Relaxed crystal structures

TiV2 (P-3m1), relaxed in r2SCAN:
{"group": "P-3m1", "cell": {"a": 4.319, "c": 2.807}, "sites": [["Ti", "1a", 0, 0, 0], ["V", "2d", "1/3", "2/3", 0.3647]]}
